Relaxed point defects in Hf2GeN (P63/mmc)

Each is one defect in a periodic cell, named by the atoms that it adds and removes. Nearby atoms may have rearranged, and its site needn't be the most stable one. Unless it was free, the lattice is the bulk crystal's, which may come from another functional.

One N vacancy (Ge18Hf36N17), relaxed in r2SCAN:
71
Lattice="-9.7197 0 0 4.8598 -8.4175 0 0 0 13.356" pbc="T T T"
N -3.217 -5.573 0
N 3.217 -5.573 0
N -4.86 -2.806 0.017
N -1.642 -2.845 0
N 1.642 -2.845 0
N -6.435 0 0
N -3.285 0 0
Hf -3.224 -7.473 1.25
Hf 0 -7.482 1.264
Hf 3.224 -7.473 1.25
Hf -4.86 -4.7 1.252
Hf -1.619 -4.677 1.264
Hf 1.619 -4.677 1.264
Hf -6.501 -1.859 1.252
Hf -3.219 -1.859 1.252
Hf 0 -1.889 1.25
Ge -4.86 -6.581 3.349
Ge -1.642 -6.56 3.331
Ge 1.642 -6.56 3.331
Ge -6.457 -3.728 3.342
Ge -3.263 -3.728 3.342
Ge 0 -3.716 3.331
Ge -4.86 -0.962 3.342
Ge -8.129 -0.918 3.349
Ge -1.591 -0.918 3.349
Hf -3.238 -7.481 5.43
Hf 0 -7.489 5.411
Hf 3.238 -7.481 5.43
Hf -4.86 -4.673 5.434
Hf -1.626 -4.673 5.411
Hf 1.626 -4.673 5.411
Hf -6.477 -1.872 5.434
Hf -3.243 -1.872 5.434
Hf 0 -1.873 5.43
N -3.237 -5.607 6.678
N 0 -5.612 6.655
N 3.237 -5.607 6.678
N -4.86 -2.806 6.701
N -1.623 -2.811 6.678
N 1.623 -2.811 6.678
N -6.474 0 6.678
N -3.246 0 6.678
N 0 0 6.678
Hf -4.86 -6.544 7.926
Hf -1.617 -6.545 7.922
Hf 1.617 -6.545 7.922
Hf -6.486 -3.745 7.945
Hf -3.234 -3.745 7.945
Hf 0 -3.745 7.922
Hf -8.098 -0.937 7.926
Hf -4.86 -0.928 7.945
Hf -1.622 -0.937 7.926
Ge -3.269 -7.499 10.007
Ge 0 -7.455 10.014
Ge 3.269 -7.499 10.007
Ge -4.86 -4.702 10.025
Ge -1.597 -4.69 10.014
Ge 1.597 -4.69 10.014
Ge -6.502 -1.858 10.025
Ge -3.218 -1.858 10.025
Ge 0 -1.837 10.007
Hf -1.641 -6.559 12.104
Hf 1.641 -6.559 12.104
Hf -4.86 -6.529 12.106
Hf -6.479 -3.741 12.092
Hf -3.24 -3.741 12.092
Hf 0 -3.717 12.104
Hf -8.084 -0.944 12.106
Hf -4.86 -0.936 12.092
Hf -1.636 -0.944 12.106
N 0 -5.612 13.339
